Relaxed structures from a DFT study of HCl adsorbed on bare GaAs(110)

They can include metastable forms and reference structures, such as a clean host or a free molecule. Learned potentials proposed many of the starting structures, and made any amorphous part.

A slab (As30ClGa30H), relaxed in r2SCAN+rVV10 with the first 24 atoms held:
62
Lattice="11.9803 0 0 0 11.2952 0 0 0 25" pbc="T T F"
As 1.997 1.584 5
As 5.99 1.583 5.001
As 9.984 1.584 5
As 1.997 7.231 5
As 5.99 7.231 5
As 9.984 7.231 5
Ga 0 0.397 5.671
Ga 3.993 0.396 5.671
Ga 7.987 0.396 5.671
Ga 0 6.044 5.671
Ga 3.993 6.044 5.671
Ga 7.987 6.044 5.671
Ga 1.996 2.787 7.159
Ga 5.99 2.787 7.159
Ga 9.984 2.787 7.159
As 0 4.211 7.239
As 3.993 4.21 7.239
As 7.987 4.21 7.239
Ga 1.997 8.434 7.158
Ga 5.99 8.434 7.159
Ga 9.984 8.434 7.158
As 0 9.858 7.238
As 3.994 9.858 7.238
As 7.987 9.858 7.238
Ga 7.983 -0.001 9.242
As 1.989 1.425 9.224
As 5.984 1.435 9.233
As 9.991 1.417 9.225
Ga 0.004 5.642 9.237
Ga 3.976 5.648 9.226
Ga 8.005 5.656 9.22
As 1.992 7.088 9.241
As 5.99 7.063 9.208
As 9.993 7.088 9.237
Ga 0.005 11.274 9.246
Ga 3.985 11.291 9.243
As 0.013 4.193 11.216
As 3.976 4.168 11.192
As 7.99 4.172 11.175
Ga 5.953 8.54 11.165
Ga 1.99 2.716 11.332
Ga 5.981 2.739 11.343
Ga 10.001 2.763 11.294
Ga 2.03 8.46 11.305
Ga 9.985 8.454 11.301
As 0.011 9.866 11.269
As 3.977 9.937 11.258
As 7.99 9.884 11.265
Ga 0.036 0.426 12.846
Ga 7.966 0.449 12.841
Ga 3.766 5.927 12.792
Ga 8.189 5.926 12.773
Ga 0.007 6.013 12.787
As 5.982 6.947 13.095
Ga 4.019 0.158 13.213
As 2.026 1.59 13.489
As 5.983 1.621 13.489
As 9.994 1.603 13.464
As 10.021 7.248 13.494
As 1.945 7.266 13.511
H 5.97 7.893 14.266
Cl 4.121 10.001 14.893

A slab (As30ClGa30H), relaxed in r2SCAN+rVV10 with the first 24 atoms held:
62
Lattice="11.9803 0 0 0 11.2952 0 0 0 25" pbc="T T F"
As 1.997 1.584 5
As 5.99 1.583 5.001
As 9.984 1.584 5
As 1.997 7.231 5
As 5.99 7.231 5
As 9.984 7.231 5
Ga 0 0.397 5.671
Ga 3.993 0.396 5.671
Ga 7.987 0.396 5.671
Ga 0 6.044 5.671
Ga 3.993 6.044 5.671
Ga 7.987 6.044 5.671
Ga 1.996 2.787 7.159
Ga 5.99 2.787 7.159
Ga 9.984 2.787 7.159
As 0 4.211 7.239
As 3.993 4.21 7.239
As 7.987 4.21 7.239
Ga 1.997 8.434 7.158
Ga 5.99 8.434 7.159
Ga 9.984 8.434 7.158
As 0 9.858 7.238
As 3.994 9.858 7.238
As 7.987 9.858 7.238
Ga 11.977 0 9.229
As 1.996 1.43 9.23
As 5.989 1.433 9.233
As 9.982 1.434 9.231
Ga 0.003 5.644 9.234
Ga 3.993 5.643 9.235
Ga 7.987 5.645 9.234
As 1.998 7.08 9.23
As 5.99 7.078 9.234
As 9.986 7.077 9.23
Ga 3.994 11.291 9.233
Ga 7.986 11.294 9.231
As 0.002 4.212 11.231
As 3.993 4.212 11.222
As 7.985 4.209 11.229
As 0 9.863 11.221
As 3.992 9.854 11.226
As 7.988 9.853 11.22
Ga 2.002 2.788 11.298
Ga 5.986 2.787 11.306
Ga 9.985 2.79 11.302
Ga 1.991 8.434 11.3
Ga 5.989 8.434 11.306
Ga 9.986 8.437 11.297
Ga 0.002 0.4 12.79
Ga 4.003 0.394 12.79
Ga 7.997 0.39 12.783
Ga 7.985 6.045 12.793
Ga 11.978 6.052 12.795
Ga 3.974 5.986 12.866
As 2.004 1.582 13.458
As 6.004 1.573 13.461
As 9.986 1.586 13.462
As 1.987 7.248 13.452
As 5.984 7.226 13.456
As 9.979 7.237 13.459
Cl 3.947 4.411 15.216
H 4.75 5.273 15.734

A slab (As30ClGa30H), relaxed in r2SCAN+rVV10 with the first 24 atoms held:
62
Lattice="11.9803 0 0 0 11.2952 0 0 0 25" pbc="T T F"
As 1.997 1.584 5
As 5.99 1.583 5.001
As 9.984 1.584 5
As 1.997 7.231 5
As 5.99 7.231 5
As 9.984 7.231 5
Ga 0 0.397 5.671
Ga 3.993 0.396 5.671
Ga 7.987 0.396 5.671
Ga 0 6.044 5.671
Ga 3.993 6.044 5.671
Ga 7.987 6.044 5.671
Ga 1.996 2.787 7.159
Ga 5.99 2.787 7.159
Ga 9.984 2.787 7.159
As 0 4.211 7.239
As 3.993 4.21 7.239
As 7.987 4.21 7.239
Ga 1.997 8.434 7.158
Ga 5.99 8.434 7.159
Ga 9.984 8.434 7.158
As 0 9.858 7.238
As 3.994 9.858 7.238
As 7.987 9.858 7.238
Ga 0.004 0 9.229
As 1.998 1.434 9.231
As 5.991 1.432 9.232
As 9.984 1.429 9.23
Ga 3.994 5.645 9.234
Ga 7.987 5.644 9.235
Ga 11.978 5.645 9.234
As 1.995 7.077 9.231
As 5.99 7.078 9.234
As 9.983 7.08 9.23
Ga 3.994 11.294 9.231
Ga 7.986 11.291 9.233
As 3.995 4.209 11.229
As 7.988 4.212 11.221
As 11.978 4.212 11.231
As -0.001 9.863 11.222
As 3.992 9.853 11.22
As 7.989 9.853 11.226
Ga 1.995 2.79 11.302
Ga 5.994 2.786 11.305
Ga 9.979 2.788 11.297
Ga 1.994 8.437 11.298
Ga 5.991 8.433 11.307
Ga 9.99 8.434 11.301
Ga 3.982 0.39 12.783
Ga 7.977 0.394 12.789
Ga 11.979 0.4 12.79
Ga 3.995 6.045 12.793
Ga 0.002 6.052 12.795
Ga 8.006 5.984 12.864
As 1.994 1.587 13.462
As 5.976 1.572 13.461
As 9.976 1.581 13.458
As 2.001 7.238 13.459
As 5.996 7.224 13.456
As 9.993 7.247 13.452
Cl 8.032 4.407 15.216
H 7.251 5.284 15.742

A slab (As30ClGa30H), relaxed in r2SCAN+rVV10 with the first 24 atoms held:
62
Lattice="11.9803 0 0 0 11.2952 0 0 0 25" pbc="T T F"
As 1.997 1.584 5
As 5.99 1.583 5.001
As 9.984 1.584 5
As 1.997 7.231 5
As 5.99 7.231 5
As 9.984 7.231 5
Ga 0 0.397 5.671
Ga 3.993 0.396 5.671
Ga 7.987 0.396 5.671
Ga 0 6.044 5.671
Ga 3.993 6.044 5.671
Ga 7.987 6.044 5.671
Ga 1.996 2.787 7.159
Ga 5.99 2.787 7.159
Ga 9.984 2.787 7.159
As 0 4.211 7.239
As 3.993 4.21 7.239
As 7.987 4.21 7.239
Ga 1.997 8.434 7.158
Ga 5.99 8.434 7.159
Ga 9.984 8.434 7.158
As 0 9.858 7.238
As 3.994 9.858 7.238
As 7.987 9.858 7.238
As 1.997 1.431 9.234
As 5.992 1.429 9.231
As 9.985 1.432 9.23
Ga 0.001 5.644 9.234
Ga 3.993 5.646 9.231
Ga 7.984 5.648 9.23
As 1.996 7.08 9.232
As 5.989 7.082 9.231
As 9.983 7.078 9.23
Ga 0 11.291 9.235
Ga 3.993 11.292 9.233
Ga 7.99 11.292 9.233
As 3.995 4.205 11.22
As 7.988 4.215 11.222
As 11.979 4.206 11.226
As 0 9.86 11.222
As 3.992 9.857 11.228
As 7.99 9.86 11.231
Ga 1.997 2.786 11.306
Ga 5.993 2.789 11.298
Ga 9.978 2.786 11.301
Ga 1.993 8.434 11.305
Ga 5.992 8.438 11.302
Ga 9.989 8.436 11.297
Ga 3.992 0.398 12.793
Ga 7.985 0.404 12.795
Ga 0.01 6.041 12.789
Ga 4.004 6.038 12.783
Ga 7.989 6.048 12.79
Ga 11.963 0.338 12.865
As 1.992 1.578 13.455
As 5.986 1.589 13.459
As 9.975 1.599 13.453
As 2.01 7.221 13.46
As 5.993 7.234 13.462
As 9.992 7.23 13.458
Cl 11.949 10.065 15.218
H 0.741 10.951 15.741

A slab (As30ClGa30H), relaxed in r2SCAN+rVV10 with the first 24 atoms held:
62
Lattice="11.9803 0 0 0 11.2952 0 0 0 25" pbc="T T F"
As 1.997 1.584 5
As 5.99 1.583 5.001
As 9.984 1.584 5
As 1.997 7.231 5
As 5.99 7.231 5
As 9.984 7.231 5
Ga 0 0.397 5.671
Ga 3.993 0.396 5.671
Ga 7.987 0.396 5.671
Ga 0 6.044 5.671
Ga 3.993 6.044 5.671
Ga 7.987 6.044 5.671
Ga 1.996 2.787 7.159
Ga 5.99 2.787 7.159
Ga 9.984 2.787 7.159
As 0 4.211 7.239
As 3.993 4.21 7.239
As 7.987 4.21 7.239
Ga 1.997 8.434 7.158
Ga 5.99 8.434 7.159
Ga 9.984 8.434 7.158
As 0 9.858 7.238
As 3.994 9.858 7.238
As 7.987 9.858 7.238
As 1.998 1.432 9.23
As 5.99 1.431 9.234
As 9.986 1.429 9.23
Ga 3.994 5.644 9.233
Ga 7.987 5.647 9.231
Ga 11.978 5.648 9.23
As 1.996 7.078 9.23
As 5.99 7.08 9.232
As 9.982 7.082 9.231
Ga 0.003 11.291 9.233
Ga 3.994 11.291 9.234
Ga 7.987 11.293 9.233
As 0.001 4.216 11.222
As 3.992 4.206 11.226
As 7.989 4.206 11.22
As 0.003 9.86 11.231
As 3.993 9.86 11.222
As 7.986 9.857 11.228
Ga 1.991 2.786 11.301
Ga 5.99 2.787 11.306
Ga 9.987 2.789 11.298
Ga 2.002 8.436 11.297
Ga 5.987 8.435 11.306
Ga 9.986 8.438 11.301
Ga -0.001 0.404 12.795
Ga 7.986 0.398 12.792
Ga 0.002 6.048 12.79
Ga 4.003 6.042 12.789
Ga 7.998 6.038 12.783
Ga 3.976 0.338 12.865
As 1.988 1.599 13.453
As 5.986 1.578 13.455
As 9.98 1.589 13.459
As 2.005 7.23 13.458
As 6.004 7.221 13.46
As 9.987 7.234 13.462
Cl 3.967 10.066 15.218
H 4.755 10.944 15.732
